Relaxed structures from a DFT study of gaseous MoCpBr2; name: dibromo(cyclopentadienyl)molybdenum

They can include metastable forms and fragments. An ion may have rearranged or come apart. Learned potentials proposed many of the starting structures.

The neutral form of MoCpBr2 (2 Br, 5 C, 5 H and 1 Mo atoms, quartet), relaxed in ωB97X-D3(BJ):
13
pbc="F F F"
Mo 0.103 0.244 1.224
C -0.182 -1.322 -0.448
C 1.048 -0.623 -0.668
C 0.748 0.741 -0.946
C -0.659 0.899 -0.832
C -1.235 -0.381 -0.541
H -0.285 -2.379 -0.203
H 2.045 -1.063 -0.638
H 1.471 1.532 -1.138
H -1.207 1.835 -0.947
H -2.294 -0.587 -0.386
Br 1.327 2.026 2.38
Br -0.88 -0.921 3.142

The cation of MoCpBr2 (2 Br, 5 C, 5 H and 1 Mo atoms, charge +1, triplet), relaxed in ωB97X-D3(BJ):
13
pbc="F F F"
Mo 0.077 0.248 1.27
C -0.107 -1.313 -0.374
C 1.088 -0.557 -0.609
C 0.713 0.78 -0.906
C -0.7 0.874 -0.787
C -1.211 -0.429 -0.489
H -0.153 -2.374 -0.123
H 2.108 -0.944 -0.571
H 1.394 1.606 -1.112
H -1.295 1.783 -0.908
H -2.261 -0.684 -0.339
Br 1.522 1.924 2.065
Br -1.175 -0.913 2.882

The anion of MoCpBr2 (2 Br, 5 C, 5 H and 1 Mo atoms, charge -1, triplet), relaxed in ωB97X-D3(BJ):
13
pbc="F F F"
Mo -0.662 0.893 0.443
C 0.766 -0.753 0.876
C 1.36 0.2 -0.034
C 0.596 0.119 -1.256
C -0.458 -0.817 -1.078
C -0.364 -1.354 0.239
H 1.085 -0.937 1.903
H 2.293 0.745 0.111
H 0.751 0.734 -2.142
H -1.241 -1.045 -1.802
H -1.039 -2.089 0.677
Br -1.269 1.494 2.834
Br -1.819 2.81 -0.77
